Relaxed crystal structures

SbOF (Pnma), relaxed in PBE:
{"group": "Pnma", "cell": {"a": 8.957, "b": 4.178, "c": 5.925}, "sites": [["Sb", "4c", 0.0694, 0.25, 0.2002], ["O", "4c", 0.449, 0.25, 0.5894], ["F", "4c", 0.271, 0.25, 0.056]]}

SbOF (P4/nmm), relaxed in PBE:
{"group": "P4/nmm", "origin": 2, "cell": {"a": 3.638, "c": 6.491}, "sites": [["Sb", "2c", 0.25, 0.25, 0.1959], ["O", "2a", 0.75, 0.25, 0], ["F", "2c", 0.25, 0.25, 0.678]]}

SbOF (Pnma), relaxed in PBE:
{"group": "Pnma", "cell": {"a": 5.904, "b": 4.136, "c": 9.272}, "sites": [["Sb", "4c", 0.1985, 0.25, 0.0714], ["O", "4c", 0.8841, 0.25, -0.0171], ["F", "4c", 0.3771, 0.25, 0.8901]]}

SbOF (P21/c), relaxed in PBE:
{"group": "P2_1/c", "cell": {"a": 7.505, "b": 5.146, "c": 5.769, "beta": 102.34}, "sites": [["Sb", "4e", 0.2918, 0.0621, 0.2752], ["O", "4e", 0.5736, 0.8164, 0.394], ["F", "4e", 0.1228, 0.3599, 0.3232]]}

SbOF (Aem2), relaxed in PBE:
{"group": "Aem2", "cell": {"a": 6.511, "b": 5.634, "c": 6.339}, "sites": [["Sb", "4c", 0.1816, 0.25, 0.29], ["O", "4a", 0, 0, -0.0862], ["F", "4c", 0.3319, 0.25, 0.5659]]}

SbOF (P213), relaxed in PBE:
{"group": "P2_13", "cell": {"a": 5.998}, "sites": [["Sb", "4a", 0.0736, 0.0736, 0.0736], ["O", "4a", 0.6457, 0.6457, 0.6457], ["F", "4a", 0.2711, 0.2711, 0.2711]]}

SbOF (P212121), relaxed in PBE:
{"group": "P2_12_12_1", "cell": {"a": 5.004, "b": 5.654, "c": 8.235}, "sites": [["Sb", "4a", 0.2235, 0.0546, 0.086], ["O", "4a", 0.4656, 0.6403, 0.5484], ["F", "4a", 0.3827, 0.1924, 0.29]]}

SbOF (Pmn21), relaxed in PBE:
{"group": "Pmn2_1", "cell": {"a": 3.563, "b": 6.606, "c": 4.325}, "sites": [["Sb", "2a", 0, 0.1857, 0.09], ["O", "2a", 0, 0.004, 0.4652], ["F", "2a", 0, 0.6788, 0.8529]]}

SbOF (P21/m), relaxed in PBE:
{"group": "P2_1/m", "cell": {"a": 4.228, "b": 3.499, "c": 6.804, "beta": 93.18}, "sites": [["Sb", "2e", 0.349, 0.25, 0.1869], ["O", "2e", 0.7322, 0.25, 0.0131], ["F", "2e", 0.6363, 0.75, 0.3281]]}

SbOF (Cmcm), relaxed in PBE:
{"group": "Cmcm", "cell": {"a": 4.436, "b": 12.569, "c": 4.228}, "sites": [["Sb", "4c", 0, 0.1049, 0.25], ["O", "4c", 0, 0.9449, 0.25], ["F", "4c", 0, 0.6036, 0.25]]}

SbOF (Cc), relaxed in PBE:
{"group": "Cc", "cell": {"a": 7.682, "b": 12.239, "c": 5.921, "beta": 126.1}, "sites": [["Sb", "4a", 0.045, 0.0894, 0.09], ["Sb", "4a", 0.5665, 0.0921, 0.1139], ["O", "4a", 0.1721, 0.9877, 0.9529], ["O", "4a", 0.7561, 1.0125, 0.9298], ["F", "4a", 0.4775, 0.1468, 0.36], ["F", "4a", 0.8065, 0.2013, 0.2843]]}

SbOF (C2221), relaxed in PBE:
{"group": "C222_1", "cell": {"a": 7.108, "b": 7.402, "c": 8.256}, "sites": [["Sb", "4a", 0.0535, 0, 0], ["Sb", "4b", 0, 0.4928, 0.25], ["O", "8c", 0.2245, 0.0584, 0.1751], ["F", "8c", 0.4309, 0.1806, 0.4255]]}

SbOF (Ibam), relaxed in PBE:
{"group": "Ibam", "cell": {"a": 13.115, "b": 5.18, "c": 5.179}, "sites": [["Sb", "8j", 0.0972, 0.2419, 0], ["O", "4a", 0, 0, 0.25], ["O", "4b", 0.5, 0, 0.25], ["F", "8j", 0.1621, 0.8179, 0]]}

SbOF (C222), relaxed in PBE:
{"group": "C222", "cell": {"a": 15.522, "b": 5.159, "c": 6.587}, "sites": [["Sb", "8l", 0.0825, 0.762, 0.1966], ["Sb", "4k", 0.25, 0.25, 0.1872], ["O", "2a", 0, 0, 0], ["O", "2b", 0, 0.5, 0], ["O", "4e", 0.1642, 0, 0], ["O", "4e", 0.3306, 0, 0], ["F", "8l", 0.0796, 0.1884, 0.3211], ["F", "4k", 0.25, 0.25, 0.6829]]}

SbOF (P2/c), relaxed in PBE:
{"group": "P2/c", "cell": {"a": 8.231, "b": 7.394, "c": 5.544, "beta": 103.77}, "sites": [["Sb", "4g", 0.2018, 0.2273, 0.1783], ["Sb", "2f", 0.5, 0.8553, 0.25], ["O", "2e", 0, 0.1108, 0.25], ["O", "4g", 0.3414, 0.0245, 0.3958], ["F", "4g", 0.226, 0.3667, 0.4954], ["F", "2f", 0.5, 0.3025, 0.25]]}

SbOF (P-421m), relaxed in PBE:
{"group": "P-42_1m", "cell": {"a": 5.32, "c": 6.653}, "sites": [["Sb", "4e", 0.2184, 0.7184, 0.1895], ["O", "2a", 0, 0, 0], ["O", "2c", 0, 0.5, 0.9978], ["F", "4e", 0.3169, 0.8169, 0.6722]]}
